Relaxed structures: F-43m NiMnSb(100) on Fm-3m MgO(100)

1 cell of NiMnSb(100) on 2 of MgO(100), with [01-1] along [001]; the film is strained by +0.9% and +0.9% in the plane and −1.0% along its normal. The learned potential PET-MAD placed the film on the substrate, for up to three pairs of terminations. DFT then relaxed up to 6 Å on each side of the interface, with the rest of the substrate held and the rest of the film rigid, and the same atoms of each slab alone.

The interface (18 Mg, 4 Mn, 4 Ni, 18 O and 4 Sb atoms), relaxed in r2SCAN+rVV10:
48
Lattice="2.9591 2.9591 0 -2.9591 2.9591 0 0 0 43.2" pbc="T T F"
O 1.477 1.479 7.157
Mg -0.003 2.959 7.173
Mg 2.956 2.959 7.173
O 1.477 4.438 7.157
Mg 1.477 1.479 9.261
O -0.003 2.958 9.28
O 2.956 2.959 9.28
Mg 1.477 4.439 9.261
O 1.478 1.479 11.373
Mg -0.002 2.959 11.356
Mg 2.957 2.959 11.356
O 1.478 4.438 11.373
O 0 0 13.456
Mg -1.48 1.48 13.456
Mg 1.48 1.48 13.456
O 0 2.959 13.456
Mg 0 0 15.548
O -1.48 1.48 15.548
O 1.48 1.48 15.548
Mg 0 2.959 15.548
O 0 0 17.64
Mg -1.48 1.48 17.64
Mg 1.48 1.48 17.64
O 0 2.959 17.64
Mg 0 0 19.741
O -1.479 1.48 19.739
O 1.48 1.48 19.738
Mg 0 2.959 19.738
O 0.001 0 21.843
Mg -1.479 1.48 21.824
Mg 1.48 1.48 21.848
O 0.001 2.959 21.84
O 1.48 1.48 23.894
Mg 0.001 2.96 23.939
Mg 0.001 0 23.987
O -1.479 1.48 23.979
Ni -1.478 1.482 25.939
Sb 0.003 0.004 27.308
Mn 0.002 2.963 27.367
Ni 1.482 1.484 28.787
Mn 0.002 0.005 30.207
Sb 0.002 2.963 30.257
Ni -1.477 1.484 31.69
Sb 0.002 0.005 33.142
Mn 0.002 2.964 33.142
Ni 1.482 1.484 34.595
Mn 0.002 0.005 36.047
Sb 0.002 2.964 36.047

The strained slab of F-43m NiMnSb(100) alone (4 Mn, 4 Ni and 4 Sb atoms), relaxed in r2SCAN+rVV10:
12
Lattice="2.9591 2.9591 0 -2.9591 2.9591 0 0 0 24" pbc="T T F"
Ni -1.473 1.485 7.045
Sb 0.006 0.006 8.312
Mn 0.006 2.965 8.39
Ni 1.486 1.485 9.809
Mn 0.006 0.006 11.234
Sb 0.006 2.965 11.292
Ni -1.474 1.485 12.726
Sb -2.953 2.965 14.179
Mn 0.006 2.965 14.179
Ni 1.486 1.485 15.631
Mn -2.953 2.965 17.084
Sb 0.006 2.965 17.084

The interface (18 Mg, 4 Mn, 4 Ni, 18 O and 4 Sb atoms), relaxed in r2SCAN+rVV10:
48
Lattice="2.9591 2.9591 0 -2.9591 2.9591 0 0 0 43.2" pbc="T T F"
O 1.477 1.479 6.79
Mg -0.003 2.959 6.806
Mg 2.956 2.959 6.806
O 1.477 4.438 6.79
Mg 1.477 1.479 8.894
O -0.003 2.958 8.913
O 2.956 2.959 8.913
Mg 1.477 4.439 8.894
O 1.478 1.479 11.006
Mg -0.002 2.959 10.988
Mg 2.957 2.959 10.988
O 1.478 4.438 11.006
O 0 0 13.088
Mg -1.48 1.48 13.088
Mg 1.48 1.48 13.088
O 0 2.959 13.088
Mg 0 0 15.181
O -1.48 1.48 15.181
O 1.48 1.48 15.181
Mg 0 2.959 15.181
O 0 0 17.273
Mg -1.48 1.48 17.273
Mg 1.48 1.48 17.273
O 0 2.959 17.273
O -1.479 1.48 19.364
Mg -2.958 2.959 19.37
Mg 0.001 2.959 19.367
O -1.479 4.439 19.373
Mg -1.478 1.48 21.453
O -2.957 2.959 21.472
O 0.002 2.959 21.469
Mg -1.478 4.439 21.462
O -1.478 1.48 23.444
Mg -2.957 2.96 23.625
Mg 0.002 2.959 23.577
O -1.477 4.439 23.777
Mn -1.476 4.439 26.136
Sb -1.476 1.479 26.383
Ni 0.004 2.959 27.748
Mn -1.476 1.479 29.206
Sb -1.476 4.438 29.176
Ni -2.955 2.959 30.647
Sb -1.475 1.479 32.095
Mn -1.476 4.438 32.095
Ni 0.004 2.959 33.547
Mn -1.475 1.479 35
Sb -1.476 4.438 35
Ni -2.955 2.959 36.452

The strained slab of F-43m NiMnSb(100) alone (4 Mn, 4 Ni and 4 Sb atoms), relaxed in r2SCAN+rVV10:
12
Lattice="2.9591 2.9591 0 -2.9591 2.9591 0 0 0 24" pbc="T T F"
Sb -1.475 1.479 6.855
Mn -1.475 4.438 6.965
Ni 0.004 2.958 8.377
Mn -1.475 1.479 9.767
Sb -1.475 4.438 9.848
Ni -2.954 2.958 11.279
Sb -1.475 1.479 12.726
Mn -1.475 4.438 12.726
Ni 0.004 2.958 14.179
Mn -1.475 1.479 15.631
Sb -1.475 4.438 15.631
Ni -2.955 2.958 17.084
